Relaxed point defects in HfMoB4 (Immm)

Each is one defect in a periodic cell, named by the atoms that it adds and removes. Nearby atoms may have rearranged, and its site needn't be the most stable one. Unless it was free, the lattice is the bulk crystal's, which may come from another functional.

One interstitial H atom (B12HHf3Mo3), relaxed in r2SCAN with the lattice free:
19
Lattice="0 5.3524 0.0049 0 5.3461 -6.795 -4.6684 -8.0192 10.1925" pbc="T T T"
Hf -1.534 2.674 -3.386
B -1.519 4.457 -1.682
B -1.52 6.235 -1.682
Hf -3.079 0.001 0.011
Mo -1.609 2.687 -0.003
B -1.531 -0.897 1.709
B -1.544 0.881 1.732
B -3.095 1.784 1.716
B -3.094 3.562 1.716
Mo -3.004 0.014 3.395
Hf -4.641 2.645 3.416
H -4.641 -0.751 3.728
B -3.082 -3.57 5.107
B -3.07 -1.792 5.129
B -4.641 -0.899 5.16
B -4.641 0.927 5.168
Mo -4.641 -2.669 6.816
B -4.641 -6.25 8.451
B -4.641 -4.458 8.493
